Relaxed structures from a DFT study of atomic F adsorbed on Mo(321) precovered with 5.4 F per nm²

They can include metastable forms and reference structures, such as a clean host or a free molecule. Learned potentials proposed many of the starting structures, and made any amorphous part.

A slab (F7Mo66), relaxed in rev-vdW-DF2 with the first 30 atoms held:
73
Lattice="9.9571 0 0 -1.9914 11.1768 0 0 0 22.5" pbc="T T F"
Mo 0 0 6
Mo 7.966 1.863 6
Mo 5.974 3.726 6
Mo 3.983 5.588 6
Mo 1.991 7.451 6
Mo 0 9.314 6
Mo 2.987 0.532 6.841
Mo 0.996 2.395 6.841
Mo 8.961 4.258 6.841
Mo 6.97 6.121 6.841
Mo 4.978 7.983 6.841
Mo 2.987 9.846 6.841
Mo 5.974 1.065 7.683
Mo 3.983 2.927 7.683
Mo 1.991 4.79 7.683
Mo 0 6.653 7.683
Mo 7.966 8.516 7.683
Mo 5.974 10.379 7.683
Mo 8.961 1.597 8.525
Mo 6.97 3.46 8.525
Mo 4.978 5.322 8.525
Mo 2.987 7.185 8.525
Mo 0.996 9.048 8.525
Mo -0.996 10.911 8.525
Mo 3.983 0.266 9.366
Mo 1.991 2.129 9.366
Mo 0 3.992 9.366
Mo 7.966 5.854 9.366
Mo 5.974 7.717 9.366
Mo 3.983 9.58 9.366
Mo 6.992 0.811 10.218
Mo 4.997 2.673 10.22
Mo 3.01 4.531 10.226
Mo 1.018 6.396 10.228
Mo -0.968 8.263 10.214
Mo 6.987 10.123 10.218
Mo 0.04 1.314 11.064
Mo 8.005 3.181 11.064
Mo 6.015 5.036 11.089
Mo 4.03 6.893 11.082
Mo 2.035 8.76 11.064
Mo 0.038 10.622 11.06
Mo 4.971 0.011 11.868
Mo 2.987 1.885 11.874
Mo 0.994 3.745 11.872
Mo -0.993 5.611 11.869
Mo 6.969 7.459 11.884
Mo 4.978 9.343 11.855
Mo 7.942 9.798 12.744
Mo 7.941 0.479 12.767
Mo 5.95 2.302 12.754
Mo 3.926 4.183 12.779
Mo 1.952 6.076 12.76
Mo -0.028 7.941 12.775
Mo 1.006 1.123 13.441
Mo 8.952 3.001 13.444
Mo 3.011 8.573 13.444
Mo 1.002 10.449 13.438
Mo 6.996 4.793 13.469
Mo 5 6.795 13.495
Mo 3.996 1.56 14.375
Mo 1.968 3.405 14.38
Mo -0.002 5.297 14.374
Mo 8.021 7.189 14.364
Mo 5.989 9.017 14.372
Mo 3.995 10.874 14.373
F 5.13 5.053 14.693
F 5.143 0.783 15.919
F 3.164 2.671 15.908
F 1.15 4.514 15.916
F -0.828 6.381 15.925
F 7.201 8.306 15.902
F 5.133 10.09 15.92

A slab (F7Mo66), relaxed in rev-vdW-DF2 with the first 30 atoms held:
73
Lattice="9.9571 0 0 -1.9914 11.1768 0 0 0 22.5" pbc="T T F"
Mo 0 0 6
Mo 7.966 1.863 6
Mo 5.974 3.726 6
Mo 3.983 5.588 6
Mo 1.991 7.451 6
Mo 0 9.314 6
Mo 2.987 0.532 6.841
Mo 0.996 2.395 6.841
Mo 8.961 4.258 6.841
Mo 6.97 6.121 6.841
Mo 4.978 7.983 6.841
Mo 2.987 9.846 6.841
Mo 5.974 1.065 7.683
Mo 3.983 2.927 7.683
Mo 1.991 4.79 7.683
Mo 0 6.653 7.683
Mo 7.966 8.516 7.683
Mo 5.974 10.379 7.683
Mo 8.961 1.597 8.525
Mo 6.97 3.46 8.525
Mo 4.978 5.322 8.525
Mo 2.987 7.185 8.525
Mo 0.996 9.048 8.525
Mo -0.996 10.911 8.525
Mo 3.983 0.266 9.366
Mo 1.991 2.129 9.366
Mo 0 3.992 9.366
Mo 7.966 5.854 9.366
Mo 5.974 7.717 9.366
Mo 3.983 9.58 9.366
Mo 6.993 0.806 10.226
Mo 5.001 2.67 10.228
Mo 3.015 4.537 10.214
Mo 1.014 6.397 10.218
Mo -0.973 8.262 10.218
Mo 6.989 10.124 10.22
Mo 0.041 1.311 11.089
Mo 8.013 3.168 11.082
Mo 6.018 5.034 11.064
Mo 4.022 6.896 11.06
Mo 2.032 8.765 11.065
Mo 0.04 10.632 11.065
Mo 4.977 0.019 11.873
Mo 2.991 1.885 11.869
Mo 0.996 3.733 11.884
Mo -0.996 5.617 11.855
Mo 6.963 7.462 11.868
Mo 4.979 9.337 11.874
Mo 1.968 6.071 12.744
Mo 7.91 0.457 12.778
Mo 5.936 2.35 12.76
Mo 3.955 4.215 12.775
Mo -0.024 7.93 12.767
Mo 7.942 9.753 12.755
Mo 6.995 4.847 13.444
Mo 4.986 6.723 13.439
Mo 2.998 8.574 13.442
Mo 0.987 10.453 13.444
Mo 1.023 1.068 13.47
Mo 8.985 3.069 13.496
Mo 3.982 1.57 14.374
Mo 2.048 3.462 14.364
Mo 0.016 5.29 14.372
Mo 7.979 7.148 14.374
Mo 5.989 9.01 14.375
Mo 3.961 10.855 14.381
F 9.115 1.33 14.695
F 5.134 0.788 15.916
F 3.156 2.654 15.926
F 1.228 4.579 15.902
F -0.84 6.363 15.921
F 7.136 8.235 15.919
F 5.158 10.123 15.908

A slab (F7Mo66), relaxed in rev-vdW-DF2 with the first 30 atoms held:
73
Lattice="9.9571 0 0 -1.9914 11.1768 0 0 0 22.5" pbc="T T F"
Mo 0 0 6
Mo 7.966 1.863 6
Mo 5.974 3.726 6
Mo 3.983 5.588 6
Mo 1.991 7.451 6
Mo 0 9.314 6
Mo 2.987 0.532 6.841
Mo 0.996 2.395 6.841
Mo 8.961 4.258 6.841
Mo 6.97 6.121 6.841
Mo 4.978 7.983 6.841
Mo 2.987 9.846 6.841
Mo 5.974 1.065 7.683
Mo 3.983 2.927 7.683
Mo 1.991 4.79 7.683
Mo 0 6.653 7.683
Mo 7.966 8.516 7.683
Mo 5.974 10.379 7.683
Mo 8.961 1.597 8.525
Mo 6.97 3.46 8.525
Mo 4.978 5.322 8.525
Mo 2.987 7.185 8.525
Mo 0.996 9.048 8.525
Mo -0.996 10.911 8.525
Mo 3.983 0.266 9.366
Mo 1.991 2.129 9.366
Mo 0 3.992 9.366
Mo 7.966 5.854 9.366
Mo 5.974 7.717 9.366
Mo 3.983 9.58 9.366
Mo 6.986 0.806 10.227
Mo 5.003 2.667 10.22
Mo 3.004 4.533 10.22
Mo 1.028 6.403 10.203
Mo -0.98 8.261 10.207
Mo 6.991 10.115 10.226
Mo 0.044 1.31 11.075
Mo 8.002 3.164 11.075
Mo 6.019 5.022 11.077
Mo 4.032 6.9 11.067
Mo 2.03 8.77 11.057
Mo 0.041 10.631 11.086
Mo 4.98 0.025 11.879
Mo 2.989 1.871 11.886
Mo 0.993 3.758 11.858
Mo -0.989 5.575 11.856
Mo 6.995 7.471 11.893
Mo 4.978 9.318 11.882
Mo 3.951 4.211 12.743
Mo 0.006 7.895 12.728
Mo 7.93 0.442 12.751
Mo 5.918 2.327 12.802
Mo 1.981 6.083 12.767
Mo 7.935 9.791 12.765
Mo 2.97 8.597 13.439
Mo 0.985 1.218 13.502
Mo 8.981 2.892 13.456
Mo 6.995 4.918 13.499
Mo 4.976 6.685 13.451
Mo 1.011 10.387 13.478
Mo 0.034 5.354 14.312
Mo 8.004 7.119 14.279
Mo 3.992 1.584 14.377
Mo 1.99 3.432 14.367
Mo 5.93 8.991 14.363
Mo 3.99 10.867 14.383
F 7.114 3.184 14.698
F -0.848 10.67 14.717
F 5.153 0.807 15.916
F 3.179 2.722 15.914
F 1.06 4.562 15.908
F 7.217 8.18 15.852
F 5.137 10.067 15.934

A slab (F7Mo66), relaxed in rev-vdW-DF2 with the first 30 atoms held:
73
Lattice="9.9571 0 0 -1.9914 11.1768 0 0 0 22.5" pbc="T T F"
Mo 0 0 6
Mo 7.966 1.863 6
Mo 5.974 3.726 6
Mo 3.983 5.588 6
Mo 1.991 7.451 6
Mo 0 9.314 6
Mo 2.987 0.532 6.841
Mo 0.996 2.395 6.841
Mo 8.961 4.258 6.841
Mo 6.97 6.121 6.841
Mo 4.978 7.983 6.841
Mo 2.987 9.846 6.841
Mo 5.974 1.065 7.683
Mo 3.983 2.927 7.683
Mo 1.991 4.79 7.683
Mo 0 6.653 7.683
Mo 7.966 8.516 7.683
Mo 5.974 10.379 7.683
Mo 8.961 1.597 8.525
Mo 6.97 3.46 8.525
Mo 4.978 5.322 8.525
Mo 2.987 7.185 8.525
Mo 0.996 9.048 8.525
Mo -0.996 10.911 8.525
Mo 3.983 0.266 9.366
Mo 1.991 2.129 9.366
Mo 0 3.992 9.366
Mo 7.966 5.854 9.366
Mo 5.974 7.717 9.366
Mo 3.983 9.58 9.366
Mo 6.998 0.81 10.21
Mo 4.991 2.668 10.21
Mo 3.007 4.532 10.221
Mo 1.018 6.402 10.218
Mo -0.966 8.261 10.221
Mo 6.988 10.116 10.225
Mo 0.044 1.31 11.063
Mo 7.997 3.173 11.052
Mo 6.008 5.035 11.083
Mo 4.033 6.903 11.08
Mo 2.035 8.763 11.085
Mo 0.048 10.615 11.078
Mo -0.985 5.597 11.835
Mo 4.975 0 11.888
Mo 2.99 1.897 11.861
Mo 0.985 3.739 11.869
Mo 6.99 7.444 11.918
Mo 4.991 9.341 11.868
Mo 5.956 2.3 12.733
Mo 1.956 6.04 12.739
Mo 7.945 9.822 12.737
Mo 7.947 0.483 12.78
Mo 3.931 4.178 12.768
Mo -0.033 7.908 12.782
Mo 1.017 1.116 13.445
Mo 8.939 3.004 13.429
Mo 6.982 4.775 13.479
Mo 4.944 6.792 13.503
Mo 3.022 8.505 13.476
Mo 1.019 10.532 13.504
Mo -0.026 5.299 14.338
Mo 7.994 7.097 14.278
Mo 3.99 1.566 14.383
Mo 1.964 3.4 14.375
Mo 5.967 9.033 14.359
Mo 4.058 10.906 14.374
F 5.126 5.057 14.712
F 1.202 8.827 14.736
F 5.212 0.857 15.904
F 3.131 2.673 15.921
F 1.066 4.572 15.912
F 7.239 8.172 15.851
F 5.17 10.086 15.944

A slab (F7Mo66), relaxed in rev-vdW-DF2 with the first 30 atoms held:
73
Lattice="9.9571 0 0 -1.9914 11.1768 0 0 0 22.5" pbc="T T F"
Mo 0 0 6
Mo 7.966 1.863 6
Mo 5.974 3.726 6
Mo 3.983 5.588 6
Mo 1.991 7.451 6
Mo 0 9.314 6
Mo 2.987 0.532 6.841
Mo 0.996 2.395 6.841
Mo 8.961 4.258 6.841
Mo 6.97 6.121 6.841
Mo 4.978 7.983 6.841
Mo 2.987 9.846 6.841
Mo 5.974 1.065 7.683
Mo 3.983 2.927 7.683
Mo 1.991 4.79 7.683
Mo 0 6.653 7.683
Mo 7.966 8.516 7.683
Mo 5.974 10.379 7.683
Mo 8.961 1.597 8.525
Mo 6.97 3.46 8.525
Mo 4.978 5.322 8.525
Mo 2.987 7.185 8.525
Mo 0.996 9.048 8.525
Mo -0.996 10.911 8.525
Mo 3.983 0.266 9.366
Mo 1.991 2.129 9.366
Mo 0 3.992 9.366
Mo 7.966 5.854 9.366
Mo 5.974 7.717 9.366
Mo 3.983 9.58 9.366
Mo 6.994 0.811 10.214
Mo 4.998 2.678 10.219
Mo 3.013 4.527 10.224
Mo 1.013 6.393 10.225
Mo -0.97 8.261 10.209
Mo 6.982 10.121 10.209
Mo 0.043 1.315 11.087
Mo 8.011 3.178 11.077
Mo 6.02 5.036 11.084
Mo 4.027 6.887 11.076
Mo 2.028 8.755 11.056
Mo 0.035 10.626 11.055
Mo 2.988 11.174 11.838
Mo 3.013 1.87 11.907
Mo 1.003 3.729 11.898
Mo -0.99 5.618 11.861
Mo 6.968 7.45 11.885
Mo 4.974 9.354 11.858
Mo 5.956 2.302 12.745
Mo 1.962 6.077 12.749
Mo 7.944 9.755 12.73
Mo 7.937 0.464 12.76
Mo 3.939 4.214 12.793
Mo -0.027 7.935 12.78
Mo 2.995 8.549 13.433
Mo 0.977 10.444 13.442
Mo 0.981 1.047 13.474
Mo 8.951 3.076 13.503
Mo 7.003 4.785 13.476
Mo 4.995 6.807 13.494
Mo 4.009 1.516 14.284
Mo 3.933 10.875 14.33
Mo 1.997 3.436 14.355
Mo 0.017 5.288 14.382
Mo 8.015 7.193 14.371
Mo 5.989 9.017 14.368
F 9.116 1.353 14.733
F 5.122 5.076 14.7
F 3.241 2.578 15.861
F 1.228 4.546 15.917
F -0.834 6.372 15.928
F 7.175 8.318 15.913
F 5.062 10.177 15.892
